Relaxed structures: Al0.4375Ga0.5625As0.75Sb0.25/AlAs0.75Sb0.25 on InP(001)

Each layer is strained to the substrate's lattice, and an alloy is one quasirandom cell.

A superlattice of the two layers (Al34As36Ga14Sb12), relaxed in r2SCAN:
96
Lattice="8.3226 0 0 0 8.3226 0 0 0 34.0948" pbc="T T T"
Al 8.22 4.142 0.572
Ga 0.011 0.039 0.707
Al 4.281 4.052 0.703
Ga 4.144 0.075 0.819
As 6.277 0.03 2.122
Sb 2.045 4.137 2.093
As 6.294 4.128 2.111
As 2.039 0.042 2.156
Ga 6.283 2.073 3.544
Ga 6.336 6.248 3.462
Ga 1.977 6.328 3.531
Al 2.053 2.004 3.634
As 4.184 2.067 4.922
As 8.309 2.073 4.977
Sb 4.172 6.254 4.954
As 8.305 6.255 4.976
Al 8.318 4.142 6.343
Ga 8.302 0.023 6.353
Ga 4.184 0.11 6.404
Ga 4.17 4.05 6.386
As 6.254 0.05 7.749
As 2.073 0.054 7.743
As 2.07 4.105 7.739
As 6.254 4.115 7.745
Al 2.087 6.242 9.008
Ga 6.24 6.259 9.019
Al 2.072 2.079 9.204
Al 6.253 2.068 9.185
As 4.18 2.065 10.577
As 8.308 2.067 10.565
Sb 4.177 6.246 10.589
Sb 8.312 6.248 10.588
Al 4.269 4.046 12.043
Al 8.226 4.029 12.025
Ga 4.176 0.088 12.083
Ga 8.312 0.111 12.065
As 2.068 0.068 13.44
As 6.258 0.047 13.473
Sb 2.075 4.122 13.502
As 6.26 4.104 13.497
Ga 6.326 6.251 14.81
Ga 1.992 6.377 14.849
Ga 6.243 2.062 14.934
Al 2.089 1.958 15.001
As 8.318 2.034 16.311
Sb 4.165 6.279 16.313
As 8.317 6.286 16.298
As 4.171 2.023 16.358
Al 0.08 4.142 17.603
Al 8.295 0.021 17.737
Al 4.063 4.057 17.735
Al 4.197 0.084 17.873
As 2.04 0.029 19.124
As 2.027 4.124 19.116
As 6.291 0.041 19.225
Sb 6.278 4.142 19.168
Al 1.989 6.242 20.438
Al 2.042 2.072 20.548
Al 6.362 6.339 20.62
Al 6.274 2.005 20.72
As 0.062 2.069 22.037
As 4.097 2.066 21.977
Sb 4.112 6.25 21.987
As 0.08 6.255 22.005
Al 4.045 4.054 23.448
Al 0.11 4.163 23.39
Al 0.124 8.322 23.405
Al 4.031 0.101 23.465
As 2.062 0.016 24.915
Sb 6.252 0.014 24.898
As 2.064 4.148 24.91
Sb 6.252 4.148 24.896
Al 2.064 2.071 26.297
Al 2.08 6.255 26.279
Al 6.253 2.083 26.501
Al 6.235 6.241 26.478
As 0.061 6.256 27.749
As 0.065 2.072 27.751
As 4.094 2.072 27.754
As 4.093 6.255 27.75
Al 0.046 0.019 29.132
Al 4.112 -0.001 29.149
Al 0.121 4.15 29.083
Al 4.028 4.167 29.1
As 6.253 0.027 30.448
Sb 6.246 4.155 30.531
As 2.067 0.014 30.567
As 2.063 4.149 30.591
Al 1.983 6.256 31.921
Al 6.347 6.393 31.922
Al 6.232 1.95 31.991
Al 2.081 2.066 31.983
As 8.309 2.045 33.334
As 4.168 2.028 33.386
Sb 4.176 6.276 33.39
As 8.314 6.292 33.383
